Relaxed point defects in Nb3Sn (P4/mmm)

Each is one defect in a periodic cell, named by the atoms that it adds and removes. Nearby atoms may have rearranged, and its site needn't be the most stable one. Unless it was free, the lattice is the bulk crystal's, which may come from another functional.

One Nb vacancy (Nb35Sn12), relaxed in r2SCAN:
47
Lattice="-9.1553 0 3.5874 0 -9.1553 3.5874 9.1553 9.1553 3.5874" pbc="T T T"
Sn 2.296 0.001 1.838
Sn 0.001 2.296 1.838
Sn 0.003 -2.334 1.878
Sn -2.334 0.003 1.878
Nb -2.319 -6.836 3.587
Nb 0.005 -4.7 3.577
Nb -4.578 -4.578 3.587
Nb -2.357 -2.357 3.594
Nb -6.836 -2.319 3.587
Nb 2.351 -2.342 3.609
Nb -4.7 0.005 3.577
Nb 4.578 0 3.587
Nb 2.328 2.328 3.621
Nb -2.342 2.351 3.609
Nb 0 4.578 3.587
Nb 4.578 4.578 3.586
Nb 6.834 6.834 3.607
Nb 0.005 0.005 3.873
Sn 0.001 -2.462 5.341
Sn -2.462 0.001 5.341
Nb -4.577 -6.913 5.378
Nb -6.913 -4.577 5.378
Nb -2.24 -4.592 5.376
Nb 2.239 -4.597 5.383
Nb -4.592 -2.24 5.376
Nb 4.597 -2.239 5.379
Sn 2.462 -0.001 5.421
Nb -4.597 2.239 5.383
Nb 4.592 2.24 5.386
Sn -0.001 2.462 5.421
Nb -2.239 4.597 5.379
Nb 2.24 4.592 5.386
Nb 6.913 4.577 5.384
Nb 4.577 6.913 5.384
Nb -0.005 -0.005 6.889
Nb -2.328 -2.328 7.141
Nb -6.834 -6.834 7.155
Nb -4.578 -4.578 7.176
Nb 2.342 -2.351 7.153
Nb 4.7 -0.005 7.185
Nb -2.351 2.342 7.153
Nb 2.357 2.357 7.168
Nb -0.005 4.7 7.185
Sn -0.001 -2.296 8.924
Sn -2.296 -0.001 8.924
Sn 2.334 -0.003 8.884
Sn -0.003 2.334 8.884
